Relaxed point defects in Ti3CuAu2 (Pmma)

Each is one defect in a periodic cell, named by the atoms that it adds and removes. Nearby atoms may have rearranged, and its site needn't be the most stable one. Unless it was free, the lattice is the bulk crystal's, which may come from another functional.

One Cu vacancy (Au32Cu15Ti48, net moment 0.5 μB), relaxed in r2SCAN:
95
Lattice="-9.0954 0 0 0 0 -9.7444 0 -17.3104 -19.4888" pbc="T T T"
Ti -5.721 -17.302 -25.867
Ti -1.1 -17.302 -25.867
Ti -5.728 -14.611 -25.87
Ti -1.094 -14.611 -25.87
Cu -3.411 -15.987 -25.152
Cu -5.599 -15.985 -23.501
Cu -1.222 -15.985 -23.501
Au -5.687 -13.17 -23.485
Au -1.134 -13.17 -23.485
Ti -7.959 -17.268 -22.965
Ti -7.959 -14.628 -22.879
Ti -3.411 -14.602 -22.804
Ti -7.959 -11.626 -22.806
Ti -3.411 -11.62 -22.803
Ti -5.689 -14.614 -21.024
Ti -1.133 -14.614 -21.024
Ti -5.682 -11.626 -21.033
Ti -1.139 -11.626 -21.033
Au -7.959 -13.173 -20.37
Au -3.411 -13.176 -20.35
Au -7.959 -10.157 -20.352
Cu -7.959 -15.984 -20.31
Cu -3.411 -16 -20.262
Au -3.411 -10.159 -20.349
Cu -5.705 -15.99 -18.666
Cu -1.117 -15.99 -18.666
Au -5.68 -13.171 -18.608
Au -1.142 -13.171 -18.608
Au -5.685 -10.156 -18.626
Au -1.137 -10.156 -18.626
Ti -7.959 -14.604 -17.971
Ti -3.411 -14.622 -17.92
Ti -7.959 -11.622 -17.944
Ti -3.411 -11.623 -17.937
Ti -7.959 -8.652 -17.943
Ti -3.411 -8.653 -17.939
Ti -5.675 -11.627 -16.171
Ti -1.146 -11.627 -16.171
Ti -5.682 -8.657 -16.168
Ti -1.14 -8.657 -16.168
Au -3.411 -13.18 -15.489
Au -7.959 -13.108 -15.492
Au -3.411 -10.157 -15.476
Au -7.959 -10.137 -15.482
Au -7.959 -7.154 -15.481
Au -3.411 -7.153 -15.48
Au -5.685 -10.163 -13.754
Au -1.136 -10.163 -13.754
Au -5.684 -7.154 -13.756
Au -1.138 -7.154 -13.756
Au -5.688 -4.137 -13.746
Au -1.134 -4.137 -13.746
Ti -7.959 -8.655 -13.067
Ti -3.411 -8.653 -13.067
Ti -7.959 -5.684 -13.071
Ti -3.411 -5.683 -13.07
Ti -5.684 -8.657 -11.297
Ti -1.138 -8.657 -11.297
Ti -5.685 -5.686 -11.301
Ti -1.137 -5.686 -11.301
Ti -5.677 -2.695 -11.281
Ti -1.145 -2.695 -11.281
Au -7.959 -7.153 -10.611
Au -3.411 -7.154 -10.61
Au -7.959 -4.145 -10.624
Au -3.411 -4.146 -10.621
Cu -7.959 -1.318 -10.563
Cu -3.411 -1.305 -10.539
Au -5.685 -7.152 -8.885
Au -1.137 -7.152 -8.885
Au -5.686 -4.145 -8.873
Au -1.136 -4.145 -8.873
Cu -5.676 -1.315 -8.946
Cu -1.145 -1.315 -8.946
Ti -7.959 -5.685 -8.198
Ti -3.411 -5.689 -8.195
Ti -7.959 -2.694 -8.223
Ti -3.411 -2.702 -8.21
Ti -7.959 -0.018 -8.245
Ti -3.411 -0.01 -8.176
Ti -5.682 -5.684 -6.424
Ti -1.139 -5.684 -6.424
Ti -5.676 -2.686 -6.419
Ti -1.146 -2.686 -6.419
Au -7.959 -4.168 -5.752
Au -3.411 -4.144 -5.748
Cu -7.959 -1.396 -5.691
Cu -3.411 -1.306 -5.673
Cu -5.688 -1.311 -4.078
Cu -1.134 -1.311 -4.078
Ti -7.959 -2.681 -3.326
Ti -3.411 -2.7 -3.337
Ti -3.411 -0.02 -3.317
Ti -5.724 0.002 -1.548
Ti -1.097 0.002 -1.548
